Relaxed surfaces of CsZn2Sb2 (I4/mmm)

Miller indices refer to the conventional cell with roughly a = 4.2 Å, c = 16.9 Å. A slab's termination, or an adsorbate's site, needn't be the most stable one. Unless it was free, the lattice is the bulk crystal's, which may come from another functional.

A (001) slab (4 Cs, 8 Sb and 8 Zn atoms), relaxed in r2SCAN:
20
Lattice="5.9282 0 0 0 5.9282 0 0 0 33.7446" pbc="T T F"
Cs 0 0 8.63
Sb 2.964 0 10.813
Sb 0 2.964 10.813
Zn 1.476 1.476 12.542
Zn 4.452 1.476 12.542
Zn 1.476 4.452 12.542
Zn 4.452 4.452 12.542
Sb 0 0 14.281
Sb 2.964 2.964 14.263
Cs 2.964 0 16.872
Cs 0 2.964 16.872
Sb 0 0 19.482
Sb 2.964 2.964 19.464
Zn 1.488 1.488 21.203
Zn 4.44 1.488 21.203
Zn 1.488 4.44 21.203
Zn 4.44 4.44 21.203
Sb 2.964 0 22.932
Sb 0 2.964 22.932
Cs 2.964 2.964 25.115

A (001) slab (2 Cs, 4 Sb and 4 Zn atoms), relaxed in r2SCAN with the first 4 atoms held:
10
Lattice="4.1919 0 0 0 4.1919 0 0 0 31.1331" pbc="T T F"
Zn 2.096 0 12.531
Zn 0 2.096 12.531
Sb 0 0 14.261
Cs 2.096 2.096 16.872
Cs 0 0 8.691
Sb 2.096 2.096 10.82
Sb 0 0 19.447
Zn 2.096 0 21.209
Zn 0 2.096 21.209
Sb 2.096 2.096 23.015

A (103) slab (5 Cs, 10 Sb and 10 Zn atoms), relaxed in r2SCAN:
25
Lattice="4.1919 0 0 -2.0959 10.72 0 0 0 31.6578" pbc="T T F"
Zn 2.096 3.584 8.655
Sb 2.096 0.968 8.892
Cs 2.096 8.418 8.95
Sb 0 5.052 9.043
Zn 0 2.436 9.989
Zn 2.096 1.011 11.59
Cs 2.096 5.676 12.341
Sb 0 9.05 12.321
Sb 0 2.365 12.723
Zn 2.096 10.475 13.273
Zn 0 9.344 14.995
Sb 0 6.698 15.644
Cs 2.096 3.344 15.829
Sb 2.096 10.71 16.014
Zn 2.096 8.064 16.662
Zn 0 6.932 18.384
Sb 0 4.322 18.935
Cs 2.096 1.012 19.317
Sb 2.096 8.357 19.337
Zn 2.096 5.677 20.068
Zn 0 4.251 21.668
Sb 0 1.635 22.615
Cs 0 8.99 22.708
Sb 2.096 5.719 22.766
Zn 2.096 3.104 23.003

A (105) slab (12 Cs, 24 Sb and 24 Zn atoms), relaxed in r2SCAN:
60
Lattice="8.3838 0 0 -2.0959 13.6091 0 0 0 32.426" pbc="T T F"
Cs 0.002 0.586 8.226
Sb 6.179 3.45 8.852
Sb 2.203 3.455 8.851
Zn 2.106 6.014 9.375
Zn 6.278 6.009 9.373
Sb 4.194 7.345 10.131
Zn 0 4.497 10.229
Sb -0.002 7.292 10.159
Zn 4.191 4.579 10.382
Cs 2.087 10.472 10.844
Cs 6.298 10.416 11.018
Sb 2.106 0.029 11.463
Sb 6.277 0.026 11.464
Zn 2.105 2.777 11.466
Zn 6.279 2.777 11.468
Zn 0 1.113 12.792
Zn 4.192 1.114 12.803
Sb 0 3.787 12.909
Sb 4.192 3.773 12.973
Cs 2.103 7.065 13.486
Cs 6.281 7.051 13.501
Zn -0.002 13.094 14.116
Zn 4.193 13.109 14.121
Sb 4.176 10.365 14.23
Sb 0.015 10.348 14.252
Sb 0.003 0.605 15.481
Sb 4.189 0.599 15.49
Zn 2.098 11.512 15.526
Zn 6.286 11.504 15.497
Cs 2.081 3.932 16.211
Cs 6.303 3.918 16.215
Sb -0.003 7.245 16.945
Sb 4.195 7.252 16.936
Zn 4.19 9.947 16.9
Zn 0.002 9.955 16.929
Sb 2.111 11.095 18.196
Sb 6.273 11.112 18.174
Zn 2.095 8.351 18.305
Zn 6.289 8.365 18.31
Cs 2.103 0.799 18.925
Cs 6.281 0.786 18.94
Sb 0 4.063 19.517
Sb 4.192 4.077 19.453
Zn 0 6.737 19.634
Zn 4.192 6.736 19.623
Zn 2.105 5.073 20.958
Zn 6.279 5.073 20.96
Sb 2.106 7.824 20.962
Sb 6.278 7.821 20.963
Cs -0.011 11.043 21.408
Cs 4.201 10.987 21.582
Zn 4.192 3.271 22.044
Zn 0 3.354 22.197
Sb 4.19 0.505 22.295
Sb 0.002 0.558 22.267
Zn 2.106 1.841 23.053
Zn 6.278 1.836 23.051
Sb 2.205 4.401 23.574
Sb 6.18 4.396 23.575
Cs -0.002 7.265 24.2
